Relaxed structures from a DFT study of P substituting for Al at the Σ5 (310)[001] symmetric tilt grain boundary in L12 Al3Sc

They can include metastable forms and reference structures, such as a clean host or a free molecule. Learned potentials proposed many of the starting structures, and made any amorphous part.

A bicrystal and its third vector (Al131PSc44), relaxed in r2SCAN:
176
Lattice="8.1732 0 0 4.0866 12.923 -0.015 0.0001 -0.0339 29.1561" pbc="T T T"
Al 3.066 8.678 0.648
Al 7.15 8.678 0.648
Al 3.063 2.188 0.863
Al 7.152 2.188 0.863
Al 1.021 0.28 1.243
Al 5.108 0.282 1.244
Al 5.108 6.666 1.21
Al 9.194 6.667 1.207
Al 3.063 4.719 1.861
Al 7.152 4.719 1.861
Sc 7.151 11.261 1.944
Sc 11.238 11.261 1.944
Al 5.108 9.306 2.429
Al 9.194 9.306 2.43
Al 1.021 2.927 2.5
Al 5.108 2.925 2.502
Al 3.065 0.919 3.249
Al 7.15 0.919 3.249
Sc 3.065 7.356 3.216
Sc 7.151 7.356 3.216
Al 5.108 11.907 3.847
Al 9.194 11.907 3.847
Al 5.108 5.432 3.86
Al 9.194 5.431 3.858
Sc 3.065 3.519 4.533
Sc 7.15 3.519 4.533
Al 7.153 9.947 4.487
Al 11.236 9.947 4.487
Al 1.021 1.567 5.148
Al 5.108 1.564 5.146
Al 5.108 8.015 5.146
Al 9.194 8.009 5.149
Al 3.063 6.079 5.816
Al 7.152 6.079 5.816
Sc 7.15 12.546 5.78
Sc 11.239 12.546 5.78
Al 5.108 10.598 6.431
Al 9.194 10.598 6.421
Al 5.108 4.154 6.471
Al 9.194 4.154 6.469
Al 3.062 2.206 7.106
Al 7.153 2.206 7.106
Sc 3.068 8.651 7.108
Sc 7.147 8.651 7.108
Al 1.021 0.268 7.725
Al 5.108 0.267 7.724
Al 5.108 6.714 7.75
Al 9.194 6.717 7.753
Sc 3.07 4.779 8.423
Sc 7.145 4.779 8.423
Al 7.147 11.25 8.354
Al 11.242 11.25 8.354
Al 5.108 9.284 9.036
Al 9.194 9.324 9.001
Al 1.021 2.845 9.069
Al 5.108 2.847 9.077
Sc 3.069 0.892 9.665
Sc 7.147 0.892 9.665
Al 3.07 7.35 9.757
Al 7.146 7.35 9.757
Al 5.108 11.894 10.285
Al 9.194 11.906 10.294
Al 9.194 5.421 10.353
Al 5.108 5.474 10.401
Sc 7.141 9.973 10.884
Sc 11.248 9.973 10.884
Al 3.082 3.437 11.026
Al 7.133 3.437 11.026
Al 1.021 1.495 11.648
Al 9.194 8.12 11.603
Al 5.108 1.531 11.658
Al 5.108 8.04 11.807
Al 7.152 12.478 12.314
Al 11.236 12.478 12.314
Sc 2.946 6.041 12.441
Sc 7.269 6.041 12.441
Al 9.195 3.945 12.681
Al 5.108 4.063 12.723
Al 5.108 10.645 12.793
Al 9.194 10.666 12.774
Sc 3.069 2.217 13.819
Sc 7.147 2.218 13.819
P 9.195 7.206 13.798
Al 1.021 0.149 14.041
Al 5.108 0.168 14.028
Al 5.108 6.734 14.221
Sc 2.991 8.889 14.157
Sc 7.225 8.889 14.157
Al 9.194 4.216 15.235
Al 5.107 4.188 15.274
Al 9.194 10.706 15.446
Al 5.108 10.675 15.45
Al 2.98 6.176 15.765
Al 7.235 6.176 15.766
Al 7.154 12.581 15.822
Al 11.235 12.581 15.821
Al 9.194 8.093 16.415
Sc 1.021 1.574 16.541
Sc 5.108 1.597 16.533
Al 5.108 8.134 16.457
Al 3.055 3.55 17.017
Al 7.16 3.55 17.017
Al 7.168 9.931 17.09
Al 11.22 9.931 17.09
Sc 5.107 5.505 17.813
Sc 9.194 5.493 17.813
Al 5.108 11.934 17.844
Al 9.194 11.932 17.843
Al 3.066 0.952 18.44
Al 7.15 0.952 18.44
Al 3.056 7.422 18.438
Al 7.16 7.421 18.437
Al 1.021 2.904 19.079
Al 5.108 2.909 19.077
Sc 5.108 9.338 19.114
Sc 9.194 9.343 19.14
Al 3.069 4.841 19.736
Al 7.146 4.841 19.736
Al 7.147 11.293 19.737
Al 11.242 11.293 19.737
Sc 1.021 0.313 20.377
Sc 5.108 0.31 20.374
Al 5.108 6.775 20.4
Al 9.194 6.777 20.401
Al 3.065 2.259 21.022
Al 7.151 2.259 21.022
Al 3.067 8.701 21.054
Al 7.149 8.701 21.054
Sc 5.108 4.199 21.697
Sc 9.194 4.202 21.693
Al 5.108 10.65 21.693
Al 9.194 10.652 21.696
Al 3.065 6.135 22.333
Al 7.151 6.135 22.333
Al 7.15 12.59 22.319
Al 11.238 12.59 22.319
Al 1.021 1.613 22.956
Al 5.108 1.614 22.958
Sc 5.108 8.071 23.009
Sc 9.194 8.074 23.007
Al 3.064 3.567 23.632
Al 7.151 3.567 23.632
Al 7.15 10.011 23.651
Al 11.238 10.011 23.651
Al 5.108 5.499 24.328
Al 9.194 5.5 24.328
Sc 5.108 11.964 24.258
Sc 9.194 11.964 24.257
Al 3.065 0.961 24.885
Al 7.151 0.961 24.885
Al 3.064 7.391 24.946
Al 7.152 7.391 24.946
Sc 1.021 2.901 25.496
Sc 5.108 2.903 25.497
Al 5.108 9.42 25.599
Al 9.194 9.419 25.598
Al 7.152 11.339 26.233
Al 11.237 11.339 26.233
Al 3.064 4.797 26.347
Al 7.151 4.797 26.347
Al 1.021 0.382 26.904
Al 5.108 0.379 26.903
Sc 5.108 6.836 26.95
Sc 9.194 6.837 26.951
Al 3.065 8.821 27.271
Al 7.151 8.821 27.271
Al 3.065 2.194 27.374
Al 7.151 2.194 27.374
Sc 5.108 10.629 28.38
Sc 9.194 10.629 28.381
Al 7.152 12.672 28.612
Al 11.237 12.672 28.612
Sc 5.108 3.924 28.728
Sc 9.194 3.926 28.729
Al 3.065 6.056 28.774
Al 7.15 6.056 28.774
